Relaxed structures: Fm-3m LiF(100) on R-3m Cs2O(10-14)

4 cells of LiF(100) on 1 of Cs2O(10-14), with [001] along [1-210]; the film is strained by +4.8% and +1.1% in the plane and −1.5% along its normal. The learned potential PET-MAD placed the film on the substrate, for up to three pairs of terminations. DFT then relaxed up to 6 Å on each side of the interface, with the rest of the substrate held and the rest of the film rigid, and the same atoms of each slab alone.

The interface (14 Cs, 36 F, 36 Li and 7 O atoms), relaxed in r2SCAN+rVV10:
93
Lattice="4.1547 0 0 0 8.0178 0 0 0 50.4" pbc="T T F"
Cs 2.058 0.737 7.138
Cs 2.069 4.386 7.445
O 4.131 2.345 7.813
O 2.074 5.192 10.162
Cs 4.15 7.126 10.235
Cs 0.002 3.229 10.396
Cs 2.077 5.491 13.055
O 0 7.424 13.108
Cs 2.077 1.339 13.161
Cs 0 7.644 15.938
O 2.077 1.559 15.991
Cs 0 3.492 16.044
Cs 2.077 1.779 18.82
O 0 3.712 18.874
Cs 2.077 5.645 18.927
Cs 4.141 4.051 21.696
O 2.059 5.971 21.751
Cs 4.127 7.874 21.869
O 4.103 0.342 24.718
Cs 2.032 2.137 24.68
Cs 2.033 6.328 24.659
Li 4.112 0.315 26.638
F 1.974 0.407 27.3
F 4.066 2.48 27.303
F 1.989 4.405 27.337
F 4.069 6.353 27.321
Li 4.064 4.411 27.493
Li 1.977 2.37 27.572
Li 1.982 6.47 27.552
Li 1.985 0.407 29.322
Li 4.061 2.337 29.334
Li 4.062 6.493 29.338
F 4.061 0.408 29.385
F 1.985 2.413 29.38
Li 1.986 4.417 29.383
F 4.063 4.413 29.361
F 1.986 6.419 29.372
F 1.984 0.409 31.318
Li 4.062 0.411 31.31
Li 1.984 2.405 31.33
F 4.062 2.418 31.316
F 1.985 4.419 31.316
Li 4.062 4.417 31.313
Li 1.985 6.433 31.329
F 4.062 6.418 31.314
Li 1.984 0.412 33.274
F 4.062 0.412 33.274
F 1.984 2.417 33.274
Li 4.062 2.417 33.274
Li 1.984 4.421 33.274
F 4.062 4.421 33.274
F 1.984 6.426 33.274
Li 4.062 6.426 33.274
F 1.984 0.412 35.227
Li 4.062 0.412 35.227
Li 1.984 2.417 35.227
F 4.062 2.417 35.227
F 1.984 4.421 35.227
Li 4.062 4.421 35.227
Li 1.984 6.426 35.227
F 4.062 6.426 35.227
Li 1.984 0.412 37.179
F 4.062 0.412 37.179
F 1.984 2.417 37.179
Li 4.062 2.417 37.179
Li 1.984 4.421 37.179
F 4.062 4.421 37.179
F 1.984 6.426 37.179
Li 4.062 6.426 37.179
F 1.984 0.412 39.132
Li 4.062 0.412 39.132
Li 1.984 2.417 39.132
F 4.062 2.417 39.132
F 1.984 4.421 39.132
Li 4.062 4.421 39.132
Li 1.984 6.426 39.132
F 4.062 6.426 39.132
Li 1.997 0.417 41.099
F 4.059 0.411 41.088
F 1.982 2.416 41.088
Li 4.074 2.422 41.099
Li 1.997 4.426 41.099
F 4.059 4.42 41.088
F 1.982 6.425 41.088
Li 4.074 6.431 41.099
Li 4.065 0.412 43.006
Li 1.987 2.416 43.006
Li 4.065 4.421 43.006
Li 1.987 6.425 43.006
F 1.986 0.412 43.085
F 4.063 2.417 43.085
F 1.986 4.421 43.085
F 4.063 6.426 43.085

The strained slab of Fm-3m LiF(100) alone (36 F and 36 Li atoms), relaxed in r2SCAN+rVV10:
72
Lattice="4.1547 0 0 0 8.0178 0 0 0 28.8" pbc="T T F"
F 1.912 0.561 6.558
Li 3.984 0.56 6.616
Li 1.907 2.564 6.617
F 3.99 2.566 6.557
F 1.911 4.57 6.557
Li 3.987 4.569 6.617
Li 1.913 6.573 6.617
F 3.987 6.575 6.557
Li 1.907 0.561 8.525
F 3.989 0.561 8.539
F 1.911 2.566 8.539
Li 3.988 2.565 8.527
Li 1.91 4.569 8.525
F 3.988 4.57 8.538
F 1.911 6.574 8.539
Li 3.985 6.574 8.527
F 1.91 0.562 10.493
Li 3.988 0.561 10.493
Li 1.911 2.566 10.494
F 3.987 2.567 10.493
F 1.911 4.571 10.493
Li 3.985 4.569 10.494
Li 1.909 6.573 10.494
F 3.988 6.575 10.493
Li 1.91 0.562 12.451
F 3.987 0.562 12.451
F 1.91 2.567 12.451
Li 3.987 2.567 12.451
Li 1.91 4.571 12.451
F 3.987 4.571 12.451
F 1.91 6.575 12.451
Li 3.987 6.575 12.451
F 1.91 0.562 14.403
Li 3.987 0.562 14.403
Li 1.91 2.567 14.403
F 3.987 2.567 14.403
F 1.91 4.571 14.403
Li 3.987 4.571 14.403
Li 1.91 6.575 14.403
F 3.987 6.575 14.403
Li 1.91 0.562 16.356
F 3.987 0.562 16.356
F 1.91 2.567 16.356
Li 3.987 2.567 16.356
Li 1.91 4.571 16.356
F 3.987 4.571 16.356
F 1.91 6.575 16.356
Li 3.987 6.575 16.356
F 1.91 0.562 18.308
Li 3.987 0.562 18.308
Li 1.91 2.567 18.308
F 3.987 2.567 18.308
F 1.91 4.571 18.308
Li 3.987 4.571 18.308
Li 1.91 6.575 18.308
F 3.987 6.575 18.308
Li 1.922 0.567 20.275
F 3.985 0.561 20.264
F 1.907 2.566 20.264
Li 4 2.572 20.275
Li 1.922 4.576 20.275
F 3.985 4.57 20.264
F 1.907 6.574 20.264
Li 4 6.581 20.275
Li 3.99 0.562 22.183
Li 1.913 2.566 22.183
Li 3.99 4.571 22.183
Li 1.913 6.575 22.183
F 1.911 0.562 22.261
F 3.989 2.567 22.261
F 1.911 4.571 22.261
F 3.989 6.575 22.261
